Relaxed structures from a DFT study of these cases:
- (1-ethyl-1,4-cyclohexadiene)(ethylbenzene)ruthenium adsorbed on a full inhibitor layer of butanethiol (bound by BuSH → C4H9S* + ½ H2; 5.7 per nm²) on bare Ru(0001)
- the reaction [C4H9S]* + Ru(PhEt)(Et-chd) → [C4H9S]Ru(PhEt)* + Et-chd (Ru(PhEt)(Et-chd) = (1-ethyl-1,4-cyclohexadiene)(ethylbenzene)ruthenium) at a full inhibitor layer of butanethiol (bound by BuSH → C4H9S* + ½ H2; 5.7 per nm²) on bare Ru(0001)
- the reaction Ru(PhEt)(Et-chd) → Ru(PhEt)* + Et-chd* (Ru(PhEt)(Et-chd) = (1-ethyl-1,4-cyclohexadiene)(ethylbenzene)ruthenium) at a full inhibitor layer of butanethiol (bound by BuSH → C4H9S* + ½ H2; 5.7 per nm²) on bare Ru(0001)
- (1-ethyl-1,4-cyclohexadiene)(ethylbenzene)ruthenium adsorbed on a full inhibitor layer of butanethiol (bound by BuSH → C4H9S* + ½ H2; 5.7 per nm²), less one molecule per cell, on bare Ru(0001)
- the reaction Ru(PhEt)(Et-chd) → Ru(PhEt)* + Et-chd* (Ru(PhEt)(Et-chd) = (1-ethyl-1,4-cyclohexadiene)(ethylbenzene)ruthenium) at a full inhibitor layer of butanethiol (bound by BuSH → C4H9S* + ½ H2; 5.7 per nm²), less one molecule per cell, on bare Ru(0001)
- the reaction [C4H9S]* + Ru(PhEt)(Et-chd) → [C4H9S]Ru(PhEt)* + Et-chd (Ru(PhEt)(Et-chd) = (1-ethyl-1,4-cyclohexadiene)(ethylbenzene)ruthenium) at a full inhibitor layer of butanethiol (bound by BuSH → C4H9S* + ½ H2; 5.7 per nm²), less one molecule per cell, on bare Ru(0001)

They can include metastable forms and reference structures, such as a clean host or a free molecule. Learned potentials proposed many of the starting structures, and made any amorphous part.

A slab (C52H103Ru101S9), relaxed in r2SCAN+rVV10 with the first 50 atoms held:
265
Lattice="13.485 0 0 -6.7425 11.6784 0 0 0 35" pbc="T T F"
Ru 0 1.557 6
Ru 2.697 1.557 6
Ru 5.394 1.557 6
Ru 8.091 1.557 6
Ru 10.788 1.557 6
Ru -1.349 3.893 6
Ru 1.348 3.893 6
Ru 4.045 3.893 6
Ru 6.742 3.893 6
Ru 9.439 3.893 6
Ru -2.697 6.229 6
Ru 0 6.229 6
Ru 2.697 6.229 6
Ru 5.394 6.229 6
Ru 8.091 6.229 6
Ru -4.046 8.564 6
Ru -1.349 8.564 6
Ru 1.348 8.564 6
Ru 4.045 8.564 6
Ru 6.742 8.564 6
Ru -5.394 10.9 6
Ru -2.697 10.9 6
Ru 0 10.9 6
Ru 2.697 10.9 6
Ru 5.394 10.9 6
Ru 1.348 0.779 8.126
Ru 4.045 0.779 8.126
Ru 6.742 0.779 8.126
Ru 9.439 0.779 8.126
Ru 12.136 0.779 8.126
Ru 0 3.114 8.126
Ru 2.697 3.114 8.126
Ru 5.394 3.114 8.126
Ru 8.091 3.114 8.126
Ru 10.788 3.114 8.126
Ru -1.349 5.45 8.126
Ru 1.348 5.45 8.126
Ru 4.045 5.45 8.126
Ru 6.742 5.45 8.126
Ru 9.439 5.45 8.126
Ru -2.697 7.786 8.126
Ru 0 7.786 8.126
Ru 2.697 7.786 8.126
Ru 5.394 7.786 8.126
Ru 8.091 7.786 8.126
Ru -4.046 10.121 8.126
Ru -1.349 10.121 8.126
Ru 1.348 10.121 8.126
Ru 4.045 10.121 8.126
Ru 6.742 10.121 8.126
Ru 5.388 1.556 10.237
Ru 8.087 1.551 10.24
Ru 10.783 1.559 10.239
Ru -1.358 3.894 10.248
Ru 6.734 3.9 10.245
Ru -2.701 6.234 10.232
Ru -0.009 6.222 10.231
Ru 8.09 6.23 10.243
Ru -4.051 8.57 10.24
Ru -1.347 8.557 10.242
Ru 1.354 8.555 10.247
Ru 4.052 8.565 10.235
Ru -2.708 10.903 10.239
Ru 0.004 10.905 10.244
Ru 2.702 10.9 10.232
Ru 0.01 1.554 10.259
Ru 2.69 1.568 10.251
Ru 1.357 3.883 10.25
Ru 4.041 3.893 10.254
Ru 9.445 3.896 10.251
Ru 2.697 6.231 10.257
Ru 5.401 6.241 10.253
Ru 6.736 8.571 10.269
Ru -5.392 10.904 10.266
Ru 5.398 10.9 10.258
Ru 1.353 0.784 12.345
Ru 4.056 0.775 12.294
Ru 6.77 0.774 12.316
Ru 9.434 0.77 12.294
Ru 12.127 0.781 12.315
Ru -0.007 3.137 12.319
Ru 5.397 3.096 12.312
Ru 10.776 3.114 12.319
Ru 8.071 3.151 12.295
Ru -1.337 5.438 12.304
Ru 4.048 5.424 12.311
Ru 9.411 5.436 12.324
Ru 1.333 5.478 12.295
Ru 6.754 5.465 12.283
Ru -2.679 7.747 12.309
Ru 0.006 7.793 12.315
Ru 2.702 7.771 12.322
Ru 8.088 7.776 12.319
Ru -4.019 10.121 12.327
Ru -1.339 10.117 12.298
Ru 1.343 10.131 12.31
Ru 4.044 10.115 12.315
Ru 2.687 3.146 12.353
Ru 5.427 7.771 12.351
Ru 6.749 10.175 12.351
S -4.025 8.488 14.024
S 4.019 8.569 14.026
S 0.014 9.319 14.033
S 5.366 1.502 14.056
S 10.656 1.569 14.07
S -0.167 4.612 14.124
S 3.598 4.298 14.287
S 8.498 4.399 14.258
S -5.868 11.315 14.321
H 6.215 4.621 15.1
H 7.063 6.178 15.13
H 2.073 6 15.202
H -0.082 1.626 15.312
H -2.215 4.258 15.308
C 7.162 5.11 15.347
H 8.657 1.389 15.372
H 3.491 1.701 15.483
C -0.05 0.581 15.626
C 9.707 1.249 15.641
C -1.204 4.488 15.646
C 2.847 5.344 15.609
H 12.41 0.204 15.66
C 4.479 1.266 15.659
H 4.359 0.183 15.761
H 9.883 0.185 15.828
C -4.54 8.199 15.769
H 7.873 8.414 15.77
C 3.819 8.846 15.842
C 0.141 9.127 15.85
H 3.698 5.957 15.928
H -1.591 6.576 15.886
H 9.096 7.128 15.927
H 3.188 9.735 15.918
H 5.741 9.765 15.945
H 0.977 8.445 16.02
H -0.41 11.169 16.075
H -0.811 3.637 16.21
H 3.267 7.989 16.233
H -0.78 8.625 16.154
H 1.292 10.876 16.312
H 1.39 4.036 16.489
C -1.141 5.76 16.465
H 5.714 8.096 16.472
C 5.159 9.039 16.521
C 0.299 10.473 16.528
H 9.865 3.144 16.618
H -0.094 6.034 16.631
H -3.946 10.098 16.562
H 5.199 2.986 16.707
C 5.176 1.898 16.844
C 10.121 2.1 16.82
C 2.354 4.486 16.756
C 7.57 4.855 16.79
H -2.743 8.831 16.773
C -3.819 9.037 16.803
H 1.68 0.784 16.885
H 6.222 1.57 16.891
H 11.205 2.06 16.946
H 3.046 3.651 16.905
H 8.608 5.178 16.934
C 0.656 0.399 16.96
H 7.561 3.775 16.983
H -5.993 11.007 17.178
H 6.71 6.644 17.588
H 5.648 5.253 17.686
H -2.93 5.581 17.654
C -1.846 5.602 17.813
C 6.692 5.571 17.806
H -0.122 2.164 17.912
H 1.641 6.163 17.92
H 8.354 1.703 17.985
H 3.401 1.799 18.049
C 5.018 9.497 17.973
C 0.074 10.404 18.035
H 4.366 10.38 18.001
H 12.379 0.732 18.143
C -0.071 1.087 18.112
C 4.462 1.542 18.145
C 9.442 1.645 18.109
C 2.242 5.256 18.068
H -1.592 4.627 18.245
C -4.374 8.738 18.195
H 8.023 8.876 18.175
H -0.942 10.039 18.225
H 4.496 0.456 18.282
H 9.668 0.586 18.288
H 5.992 9.837 18.338
H 3.24 5.606 18.358
H -4.212 7.679 18.426
H -1.63 7.692 18.355
H 1.064 8.499 18.38
H 0.116 11.418 18.449
H 3.521 8.034 18.582
H 2.098 9.909 18.614
C -1.483 6.705 18.798
C 1.084 9.526 18.755
H 0.63 4.094 18.927
C 4.484 8.425 18.913
H 5.176 7.582 18.972
H -0.433 6.633 19.095
H -3.927 10.666 19.072
H 9.636 3.531 19.159
C 1.645 4.413 19.183
C 7.158 5.338 19.237
C 9.87 2.475 19.313
H 4.967 3.328 19.263
H 2.239 3.508 19.342
C -3.775 9.608 19.292
C 5.045 2.242 19.362
H 8.171 5.725 19.381
H -2.701 9.44 19.393
C 0.576 0.846 19.468
H 1.62 1.169 19.475
H 6.105 1.999 19.486
H 10.949 2.396 19.475
H 7.178 4.272 19.475
H -2.093 6.656 19.705
H -6.184 11.462 19.726
H 0.89 9.487 19.827
H 4.345 8.811 19.925
H 6.507 5.829 19.964
H 1.603 4.952 20.131
H 9.369 2.15 20.227
H 0.053 1.389 20.259
H 4.528 1.952 20.28
H -4.235 9.398 20.261
H 2.007 7.35 20.647
H 3.731 5.544 20.718
H -0.594 5.065 21.005
H 2.729 10.295 21.252
H 4.728 6.793 21.476
C 3.771 6.248 21.551
C 2.542 7.136 21.569
H 0.66 9.029 21.967
C -0.373 5.148 22.062
H 0.616 3.229 22.194
H -1.156 7.161 22.231
C 2.282 10.436 22.239
H 1.64 11.319 22.197
C 0.31 4.121 22.728
C 2.356 7.966 22.706
C 1.492 9.194 22.66
C -0.692 6.338 22.761
C 3.556 5.535 22.868
H 3.09 10.644 22.944
H 3.833 4.491 22.978
Ru 1.476 6.027 23.087
H 4.419 8.249 23.48
H 1.046 9.367 23.647
C 3.43 7.856 23.775
C 3.381 6.362 24.007
C 0.632 4.279 24.106
C -0.459 6.448 24.163
H 1.202 3.508 24.613
H -0.758 7.35 24.681
H 3.118 8.399 24.672
C 0.195 5.411 24.855
H 3.519 5.961 25.007
C 0.49 5.478 26.329
H 1.46 7.409 26.311
H 1.381 4.874 26.52
H -0.221 7.472 26.849
H -0.328 4.983 26.868
C 0.695 6.881 26.884
H 1.013 6.836 27.926

A slab (C52H103Ru101S9), relaxed in r2SCAN+rVV10 with the first 50 atoms held:
265
Lattice="13.485 0 0 -6.7425 11.6784 0 0 0 35" pbc="T T F"
Ru 0 1.557 6
Ru 2.697 1.557 6
Ru 5.394 1.557 6
Ru 8.091 1.557 6
Ru 10.788 1.557 6
Ru -1.349 3.893 6
Ru 1.348 3.893 6
Ru 4.045 3.893 6
Ru 6.742 3.893 6
Ru 9.439 3.893 6
Ru -2.697 6.229 6
Ru 0 6.229 6
Ru 2.697 6.229 6
Ru 5.394 6.229 6
Ru 8.091 6.229 6
Ru -4.046 8.564 6
Ru -1.349 8.564 6
Ru 1.348 8.564 6
Ru 4.045 8.564 6
Ru 6.742 8.564 6
Ru -5.394 10.9 6
Ru -2.697 10.9 6
Ru 0 10.9 6
Ru 2.697 10.9 6
Ru 5.394 10.9 6
Ru 1.348 0.779 8.126
Ru 4.045 0.779 8.126
Ru 6.742 0.779 8.126
Ru 9.439 0.779 8.126
Ru 12.136 0.779 8.126
Ru 0 3.114 8.126
Ru 2.697 3.114 8.126
Ru 5.394 3.114 8.126
Ru 8.091 3.114 8.126
Ru 10.788 3.114 8.126
Ru -1.349 5.45 8.126
Ru 1.348 5.45 8.126
Ru 4.045 5.45 8.126
Ru 6.742 5.45 8.126
Ru 9.439 5.45 8.126
Ru -2.697 7.786 8.126
Ru 0 7.786 8.126
Ru 2.697 7.786 8.126
Ru 5.394 7.786 8.126
Ru 8.091 7.786 8.126
Ru -4.046 10.121 8.126
Ru -1.349 10.121 8.126
Ru 1.348 10.121 8.126
Ru 4.045 10.121 8.126
Ru 6.742 10.121 8.126
Ru 8.096 1.55 10.244
Ru 5.392 1.554 10.236
Ru 10.785 1.562 10.248
Ru -1.359 3.892 10.248
Ru 6.731 3.902 10.244
Ru -2.702 6.23 10.238
Ru -0.008 6.222 10.232
Ru 5.393 6.241 10.236
Ru 8.084 6.23 10.242
Ru -4.051 8.571 10.238
Ru -1.346 8.554 10.246
Ru 4.052 8.567 10.235
Ru -2.707 10.903 10.24
Ru 0.006 10.902 10.242
Ru 2.701 10.898 10.231
Ru 0.005 1.556 10.266
Ru 2.69 1.571 10.251
Ru 1.358 3.885 10.251
Ru 4.04 3.895 10.256
Ru 9.456 3.891 10.256
Ru 2.696 6.229 10.251
Ru 1.351 8.553 10.251
Ru 6.736 8.567 10.267
Ru -5.391 10.906 10.258
Ru 5.395 10.902 10.256
Ru 1.357 0.785 12.335
Ru 4.049 0.77 12.292
Ru 6.779 0.761 12.301
Ru 9.439 0.765 12.296
Ru 12.133 0.777 12.313
Ru 0.001 3.122 12.323
Ru 5.396 3.088 12.312
Ru 8.067 3.131 12.289
Ru 10.779 3.095 12.342
Ru -1.357 5.443 12.315
Ru 4.051 5.419 12.309
Ru 6.775 5.448 12.296
Ru 1.323 5.473 12.308
Ru 9.422 5.451 12.316
Ru -2.68 7.754 12.307
Ru 0.003 7.817 12.32
Ru 2.696 7.765 12.319
Ru 5.423 7.772 12.342
Ru 8.088 7.786 12.319
Ru -4.022 10.121 12.323
Ru -1.351 10.11 12.294
Ru 1.349 10.119 12.311
Ru 4.046 10.107 12.308
Ru 6.743 10.172 12.341
Ru 2.698 3.147 12.364
S 5.404 1.45 14.015
S -4.026 8.51 14.021
S 4.021 8.572 14.023
S 10.538 1.59 14.137
S -0.072 4.684 14.05
S 8.102 4.681 14.138
S 0.03 9.345 14.078
S 3.715 4.266 14.303
S -5.883 11.33 14.296
H -0.155 1.636 15.268
H 2.07 5.795 15.258
H 7.02 6.476 15.292
H 8.604 0.976 15.424
H 6.088 4.975 15.423
C 7.087 5.41 15.523
C -0.014 0.613 15.621
C 9.424 1.667 15.636
H 9.024 2.684 15.639
C 3.004 5.353 15.613
C 4.792 1.206 15.727
H 3.762 1.574 15.695
H 11.154 3.835 15.664
H -2.434 5.576 15.745
H 3.738 6.158 15.723
H 1.155 7.976 15.662
H 6.039 9.497 15.734
H 12.488 0.163 15.768
C -4.396 8.375 15.818
C 0.281 8.626 15.755
C 3.966 9.025 15.818
H 3.55 10.035 15.838
H 4.774 0.122 15.868
C -0.437 4.806 15.851
H -0.598 7.999 15.936
H 8.043 8.677 15.905
H 9.171 7.308 16.04
C -1.913 4.709 16.171
H -0.006 5.757 16.169
H 0.125 3.995 16.321
H 3.27 8.336 16.303
H 5.686 7.911 16.397
C 5.36 8.956 16.404
H -3.59 10.26 16.437
H 5.612 2.996 16.554
H -2.463 8.917 16.597
H 1.341 10.29 16.605
H 1.828 0.961 16.673
H 6.654 1.592 16.735
C -3.513 9.206 16.725
C 5.611 1.923 16.777
H 2.155 3.744 16.76
H 8.779 5.413 16.836
C 0.456 9.682 16.828
H -0.401 10.367 16.814
H 10.508 0.293 16.879
C 0.837 0.539 16.879
C 10.156 1.331 16.916
C 2.844 4.585 16.912
C 7.719 5.142 16.873
H 11.053 1.952 17.002
H 7.685 4.068 17.09
H -5.738 11.165 17.136
H 3.804 4.136 17.189
C -2.145 4.62 17.681
H 1.481 6.038 17.725
H 7.095 6.987 17.778
C 5.459 9.526 17.816
H 5.182 10.585 17.795
H 0.145 2.325 17.858
H 10.28 4.424 17.865
H 5.981 5.659 18.039
C 7.048 5.916 18.003
H -2.13 6.769 17.965
H 8.397 0.877 18.065
C 0.218 1.253 18.076
H 3.955 1.887 18.141
H -1.606 3.754 18.082
C 2.354 5.464 18.057
H 6.508 9.499 18.127
H 12.676 0.905 18.217
C 9.282 1.516 18.153
C 5.03 1.672 18.166
H 8.91 2.546 18.181
H 1.409 8.334 18.218
C -3.935 9.02 18.182
C 0.58 9.052 18.212
H 3.125 6.208 18.292
H -4.99 9.299 18.281
H 5.12 0.606 18.398
C -1.721 5.871 18.439
H -3.885 7.957 18.44
H -0.322 8.462 18.408
H -0.634 5.981 18.464
H 3.553 8.864 18.628
H 4.885 7.739 18.899
C 4.62 8.798 18.853
H -3.218 10.901 18.971
H 5.567 3.567 19.066
H 1.174 3.976 19.096
H -2.047 9.587 19.086
C -3.108 9.833 19.166
H 1.749 10.582 19.205
H 2.031 1.39 19.264
H 6.76 2.292 19.319
C 5.688 2.498 19.261
C 1.995 4.668 19.304
H 8.749 5.966 19.344
C 0.785 10.08 19.315
H 0.008 10.85 19.292
H 10.434 0.192 19.435
C 1.003 1.035 19.362
C 10.019 1.204 19.449
C 7.7 5.659 19.356
H -2.073 5.849 19.473
H 10.851 1.897 19.602
H 2.846 4.071 19.647
H 7.672 4.598 19.615
H -5.7 11.649 19.612
H 4.769 9.217 19.85
H 1.694 5.319 20.128
H 0.549 1.56 20.206
H 5.253 2.287 20.24
H 7.199 6.212 20.154
H -3.417 9.647 20.197
H 9.358 1.278 20.316
H 0.77 9.612 20.301
H -0.602 7.512 20.518
H 3.618 6.366 20.661
H 2.654 8.65 20.87
H -0.337 5.163 21.338
C 3.771 6.837 21.632
C -0.529 7.305 21.578
H 4.858 6.995 21.754
C 2.935 8.092 21.757
C -0.372 5.989 22.037
H 4.24 10.944 22.083
H -0.577 9.393 22.162
H 1.806 10.453 22.392
C -0.512 8.371 22.513
H 2.999 4.955 22.626
C 3.124 6.028 22.734
Ru 1.33 7.209 22.902
C 2.877 8.718 23.028
C 3.766 11.064 23.059
H 10.254 0.44 23.185
C 2.526 10.173 23.168
C -0.222 5.751 23.433
H -0.048 4.74 23.783
H 4.504 10.803 23.822
C -0.466 8.118 23.914
C 3.069 6.641 24.013
H 4.761 8.074 24.015
C 3.663 8.028 24.13
H 2.036 10.344 24.134
C -0.331 6.801 24.392
H -0.498 8.951 24.604
H 2.906 6.042 24.903
H 3.418 8.474 25.098
C -0.253 6.472 25.858
H 0.322 5.548 25.965
H -1.264 6.239 26.213
H 1.341 7.846 26.352
C 0.359 7.559 26.732
H -0.264 8.453 26.768
H 0.475 7.203 27.757

A slab (C48H94Ru101S8), relaxed in r2SCAN+rVV10 with the first 50 atoms held:
251
Lattice="13.485 0 0 -6.7425 11.6784 0 0 0 32.5" pbc="T T F"
Ru 0 1.557 6
Ru 2.697 1.557 6
Ru 5.394 1.557 6
Ru 8.091 1.557 6
Ru 10.788 1.557 6
Ru -1.349 3.893 6
Ru 1.348 3.893 6
Ru 4.045 3.893 6
Ru 6.742 3.893 6
Ru 9.439 3.893 6
Ru -2.697 6.229 6
Ru 0 6.229 6
Ru 2.697 6.229 6
Ru 5.394 6.229 6
Ru 8.091 6.229 6
Ru -4.046 8.564 6
Ru -1.349 8.564 6
Ru 1.348 8.564 6
Ru 4.045 8.564 6
Ru 6.742 8.564 6
Ru -5.394 10.9 6
Ru -2.697 10.9 6
Ru 0 10.9 6
Ru 2.697 10.9 6
Ru 5.394 10.9 6
Ru 1.348 0.779 8.126
Ru 4.045 0.779 8.126
Ru 6.742 0.779 8.126
Ru 9.439 0.779 8.126
Ru 12.136 0.779 8.126
Ru 0 3.114 8.126
Ru 2.697 3.114 8.126
Ru 5.394 3.114 8.126
Ru 8.091 3.114 8.126
Ru 10.788 3.114 8.126
Ru -1.349 5.45 8.126
Ru 1.348 5.45 8.126
Ru 4.045 5.45 8.126
Ru 6.742 5.45 8.126
Ru 9.439 5.45 8.126
Ru -2.697 7.786 8.126
Ru 0 7.786 8.126
Ru 2.697 7.786 8.126
Ru 5.394 7.786 8.126
Ru 8.091 7.786 8.126
Ru -4.046 10.121 8.126
Ru -1.349 10.121 8.126
Ru 1.348 10.121 8.126
Ru 4.045 10.121 8.126
Ru 6.742 10.121 8.126
Ru 5.388 1.559 10.238
Ru 8.093 1.553 10.245
Ru 10.789 1.559 10.233
Ru -1.359 3.891 10.244
Ru 6.738 3.899 10.249
Ru -2.706 6.242 10.231
Ru -0.006 6.225 10.232
Ru -4.047 8.57 10.235
Ru 4.053 8.563 10.233
Ru -2.701 10.907 10.235
Ru 0.004 10.906 10.248
Ru 2.704 10.905 10.235
Ru 0.006 1.546 10.259
Ru 2.684 1.56 10.257
Ru 1.358 3.883 10.254
Ru 4.042 3.889 10.258
Ru 9.445 3.896 10.255
Ru 2.697 6.228 10.263
Ru 5.399 6.234 10.251
Ru 8.092 6.231 10.253
Ru -1.356 8.557 10.256
Ru 1.355 8.556 10.251
Ru 6.744 8.565 10.26
Ru -5.389 10.908 10.25
Ru 5.395 10.902 10.263
Ru 1.351 0.776 12.303
Ru 4.03 0.768 12.318
Ru 6.782 0.779 12.317
Ru 9.455 0.767 12.308
Ru 0.008 3.117 12.32
Ru 5.408 3.102 12.319
Ru 10.788 3.1 12.325
Ru 8.087 3.158 12.31
Ru -1.352 5.447 12.291
Ru 4.04 5.418 12.326
Ru 9.425 5.426 12.322
Ru 1.323 5.471 12.307
Ru 6.743 5.466 12.283
Ru -2.696 7.765 12.327
Ru 0.002 7.8 12.322
Ru 2.699 7.769 12.324
Ru 5.43 7.766 12.339
Ru 8.069 7.79 12.334
Ru -4.041 10.138 12.308
Ru -1.341 10.117 12.306
Ru 1.346 10.134 12.316
Ru 4.048 10.12 12.315
Ru 6.761 10.16 12.287
Ru 12.182 0.746 12.352
Ru 2.695 3.136 12.365
S 5.378 1.503 14.039
S 4.06 8.561 14.003
S 0.012 9.329 14.048
S 10.741 1.542 14.079
S -0.175 4.629 14.07
S -4.085 8.622 14.058
S 3.55 4.284 14.316
S 8.638 4.371 14.274
H 6.995 6.15 14.763
H -4.321 11.407 14.933
H -5.889 10.669 15.069
H 2.266 6.151 15.223
C 7.333 5.237 15.272
H 8.76 1.543 15.397
H -2.015 4.073 15.429
H 6.483 4.556 15.355
H 5.092 10.7 15.498
C 9.779 1.234 15.644
C 2.565 5.172 15.607
H -1.819 6.523 15.634
C -4.933 10.782 15.597
H 3.708 1.84 15.673
C -1.057 4.53 15.681
C -4.274 9.427 15.732
H 9.797 0.148 15.755
C 4.693 1.373 15.75
H 1.665 4.581 15.784
C 4.059 8.855 15.818
H 4.56 0.3 15.921
C 0.074 9.123 15.875
H 3.051 9.216 16.043
H -0.054 1.001 16.117
H 1.482 1.841 16.125
H 0.816 8.342 16.061
H 6.106 9.411 16.122
H -3.258 9.503 16.132
H -0.208 11.22 16.111
H -0.91 8.737 16.155
C 5.115 9.87 16.215
H -0.483 3.845 16.315
C -1.237 5.892 16.318
H 4.201 7.881 16.29
H -0.259 6.371 16.441
H -4.851 8.735 16.354
H 1.433 10.701 16.38
H 8.789 6.255 16.469
H 5.629 3.096 16.607
C 7.95 5.564 16.621
C 0.39 10.431 16.573
C 0.861 1.146 16.7
H 10.347 3.025 16.663
H 4.337 5.779 16.651
H 6.553 1.615 16.809
C 5.538 2.026 16.823
C 10.311 1.952 16.866
C 3.393 5.271 16.871
C -5.163 11.496 16.92
H 8.382 4.647 17.045
H 11.336 1.631 17.082
H 3.666 4.262 17.206
H 6.501 7.052 17.192
H -4.202 11.662 17.421
H 0.592 1.62 17.648
H -2.879 5.255 17.552
C 6.961 6.152 17.618
C 4.9 10.39 17.636
H -5.747 10.856 17.593
C -1.93 5.786 17.675
H 2.456 7.025 17.688
H -2.828 7.763 17.701
H 3.876 10.771 17.717
H 6.147 5.436 17.77
H 5.554 11.25 17.806
H 8.429 2.138 17.869
C 2.663 5.994 17.998
C 9.421 1.728 18.086
C 0.131 10.389 18.078
C 4.913 1.828 18.203
H 3.893 2.231 18.189
H 1.686 5.523 18.162
H 9.277 0.655 18.258
H -1.317 5.176 18.344
C -2.182 7.139 18.325
H -0.922 10.134 18.252
H 4.808 0.756 18.403
H -1.246 7.68 18.48
H 0.873 8.386 18.503
H 4.506 8.463 18.545
H 0.271 11.397 18.483
H 6.181 8.999 18.689
C 5.141 9.336 18.705
H 2.084 9.652 18.673
H 8.388 7.239 18.838
C 1.028 9.415 18.832
H -0.492 3.283 19.005
C 7.613 6.478 18.954
H 1.94 2.739 19.125
H 10.124 3.454 19.189
H 5.799 3.563 19.163
H 4.43 6.468 19.166
C 9.988 2.379 19.341
C 5.713 2.484 19.32
C 3.458 5.989 19.296
H -2.666 7.032 19.298
H 6.725 2.077 19.37
H 8.088 5.588 19.379
H 2.453 0.368 19.597
H 10.962 1.955 19.601
H 3.642 4.965 19.627
H -2.999 9.904 19.632
H 13.428 0.012 19.652
H 6.889 6.849 19.683
H -4.738 9.586 19.655
H 4.931 9.717 19.705
C 0.054 3.452 19.925
H 0.837 9.448 19.906
C 1.436 3.134 19.999
H 2.929 6.507 20.099
H 9.328 2.244 20.201
C -3.912 10.02 20.223
H 5.245 2.321 20.294
C -4.192 11.492 20.534
C 0.021 0.053 20.735
H 11.377 0.023 21.068
H 3.404 0.246 21.07
C -0.609 3.895 21.078
H -1.674 4.093 21.058
H -3.794 9.435 21.138
H 3.24 3.154 21.201
C 2.18 3.369 21.19
C -5.442 11.674 21.349
Ru 0.469 1.974 21.592
C 5.553 11.448 21.601
H 5.461 10.401 21.942
C 0.121 4.028 22.294
C 1.533 3.83 22.351
C 12.561 0.773 22.703
C -5.442 11.32 22.826
H 4.294 3.458 23.13
H -5.746 10.283 23.055
H 11.736 1.288 23.184
H -0.402 4.315 23.199
H -4.442 11.468 23.243
C 0.35 0.709 23.324
C 2.266 4.071 23.643
H 3.261 2.155 23.729
H 2.539 5.132 23.691
C 3.507 3.213 23.846
H 0.514 1.176 24.291
H 1.564 3.905 24.465
H 3.918 3.365 24.845
